Relaxed point defects in Sc2BeTe4 (Pnma)

Each is one defect in a periodic cell, named by the atoms that it adds and removes. Nearby atoms may have rearranged, and its site needn't be the most stable one. Unless it was free, the lattice is the bulk crystal's, which may come from another functional.

Sc in place of one Te atom (Be8Sc17Te31, charge +2, atomic moments summing to 0.6 μB), loosely relaxed in r2SCAN+rVV10:
56
Lattice="0 8.2534 -6.6916 0 8.2534 6.6916 14.2791 0 0" pbc="T T T"
Te 13.094 6.234 -5.056
Te 5.901 6.213 -4.97
Te 9.486 8.324 -5.049
Te 13.197 10.296 -4.963
Be 0.905 10.82 -3.848
Sc 10.704 10.308 -3.362
Sc 7.138 4.127 -3.312
Sc 7.134 8.296 -3.316
Sc 3.543 6.199 -3.243
Be 13.057 6.216 -2.618
Te 11.916 4.217 -1.724
Te 1.074 6.237 -1.72
Te 11.91 8.201 -1.7
Te 8.359 10.354 -1.702
Te 11.897 12.439 -1.679
Te 8.29 14.454 -1.66
Te 1.271 2.056 -1.622
Te 4.781 4.202 -1.612
Te 8.205 6.216 -1.616
Te 4.757 8.249 -1.646
Te 1.253 10.297 -1.592
Te 4.792 12.468 -1.595
Be 5.919 6.251 -0.715
Be 6.111 14.458 -0.702
Sc 3.641 2.073 0.004
Sc 14.272 4.141 -0.04
Sc 10.658 6.201 -0.04
Sc 14.236 8.252 0.041
Sc 14.241 12.365 0.032
Sc 3.346 14.452 0.05
Sc 10.693 14.462 0.003
Sc 3.619 10.32 0.084
Be 8.349 2.059 0.717
Be 8.342 10.339 0.722
Te 6.032 2.082 1.634
Te 9.509 4.051 1.62
Te 9.516 8.352 1.615
Te 6.043 10.333 1.645
Te 9.47 12.353 1.633
Te 2.384 4.002 1.717
Te 5.896 6.21 1.704
Te 13.028 6.172 1.654
Te 2.359 8.329 1.706
Te 13.171 10.325 1.757
Te 2.325 12.331 1.789
Be 1.131 10.204 2.657
Sc 7.174 4.153 3.298
Sc 3.522 6.195 3.347
Sc 7.188 8.256 3.3
Sc 10.699 10.375 3.298
Be 12.91 6.189 4.078
Te 1.058 6.188 4.925
Te 11.903 8.222 4.987
Te 8.373 10.313 4.984
Te 4.789 8.185 5.087
Sc 14.246 8.275 6.631

Sc in place of one Te atom (Be8Sc17Te31, charge +4, atomic moments summing to 0.7 μB), loosely relaxed in r2SCAN+rVV10:
56
Lattice="0 8.2534 -6.6916 0 8.2534 6.6916 14.2791 0 0" pbc="T T T"
Te 13.089 6.227 -5.045
Te 5.908 6.28 -4.957
Te 9.494 8.314 -5.03
Te 2.44 8.384 -5.027
Be 1.031 10.315 -4.112
Sc 3.519 6.156 -3.318
Sc 10.777 10.318 -3.315
Sc 7.314 8.045 -3.181
Sc 3.627 10.319 -3.176
Be 13.085 6.199 -2.622
Te 11.901 4.21 -1.755
Te 8.342 10.313 -1.77
Te 1.11 6.176 -1.723
Te 11.946 8.186 -1.709
Te 1.181 10.316 -1.654
Te 11.943 12.448 -1.706
Te 4.815 4.183 -1.65
Te 8.271 6.054 -1.554
Te 4.854 8.187 -1.615
Te 4.859 12.444 -1.612
Te 8.274 14.582 -1.558
Be 6.004 6.074 -0.671
Be 6.007 14.564 -0.675
Sc 3.451 2.064 -0.278
Sc 14.206 4.13 -0.074
Sc 10.76 6.208 -0.015
Sc 0.006 8.194 0.014
Sc 0.006 12.438 0.013
Sc 10.762 14.429 -0.014
Sc 3.571 10.313 0.1
Be 9.055 2.063 0.493
Be 8.347 10.317 0.677
Te 13.139 2.064 1.645
Te 13.088 6.151 1.648
Te 9.508 8.327 1.579
Te 6.059 10.318 1.612
Te 13.204 10.317 1.634
Te 9.502 12.31 1.578
Te 2.437 3.997 1.663
Te 9.489 4.067 1.658
Te 5.91 6.102 1.737
Te 2.362 8.29 1.698
Te 2.361 12.34 1.698
Be 1.2 10.313 2.539
Sc 10.786 10.32 3.227
Sc 7.173 8.277 3.263
Sc 7.172 12.359 3.264
Sc 3.522 6.218 3.376
Sc 7.312 4.332 3.512
Be 13.087 6.182 4.072
Te 11.905 8.173 4.935
Te 8.39 10.317 4.935
Te 1.113 6.202 4.972
Te 4.812 8.198 5.037
Te 1.117 10.316 4.959
Sc 14.206 8.248 6.619

Sc in place of one Be atom (Be7Sc17Te32, charge +1), relaxed in r2SCAN+rVV10:
56
Lattice="0 8.2534 -6.6916 0 8.2534 6.6916 14.2791 0 0" pbc="T T T"
Te 2.438 8.175 -5.203
Te 5.919 6.184 -4.971
Te 13.011 6.256 -5.048
Te 9.484 8.316 -5.034
Sc 1.19 10.321 -4.039
Sc 10.703 10.319 -3.358
Sc 7.191 4.148 -3.329
Sc 3.564 6.193 -3.313
Sc 7.122 8.264 -3.341
Sc 7.122 12.372 -3.341
Be 13.045 6.238 -2.624
Te 11.88 4.24 -1.752
Te 1.077 6.263 -1.757
Te 1.251 2.063 -1.652
Te 4.82 4.221 -1.655
Te 11.93 8.221 -1.673
Te 8.357 10.317 -1.71
Te 11.925 12.417 -1.672
Te 8.217 6.22 -1.608
Te 4.761 8.197 -1.626
Te 4.762 12.435 -1.626
Te 8.218 14.417 -1.608
Te 1.257 10.314 -1.336
Be 5.929 6.219 -0.702
Be 5.929 14.413 -0.703
Sc 3.694 2.063 -0.094
Sc 14.245 4.188 -0.146
Sc 10.651 6.201 -0.033
Sc 10.652 14.437 -0.029
Sc 14.237 8.205 0.124
Sc 14.239 12.426 0.122
Sc 3.698 10.315 0.163
Be 8.365 2.066 0.734
Be 8.382 10.318 0.711
Te 12.998 2.065 1.481
Te 2.441 4.207 1.485
Te 6.054 2.063 1.613
Te 13.009 6.118 1.643
Te 9.517 8.33 1.634
Te 9.512 12.305 1.634
Te 9.483 4.069 1.657
Te 5.921 6.2 1.722
Te 6.113 10.316 1.672
Te 2.369 8.31 1.755
Te 13.185 10.318 1.783
Te 2.372 12.322 1.753
Be 1.22 10.317 2.642
Sc 10.724 10.32 3.32
Sc 3.566 6.184 3.379
Sc 7.193 8.234 3.363
Be 13.044 6.144 4.067
Te 1.074 6.112 4.934
Te 11.883 8.142 4.938
Te 4.818 8.16 5.034
Te 8.392 10.317 5
Sc 14.243 8.191 6.548
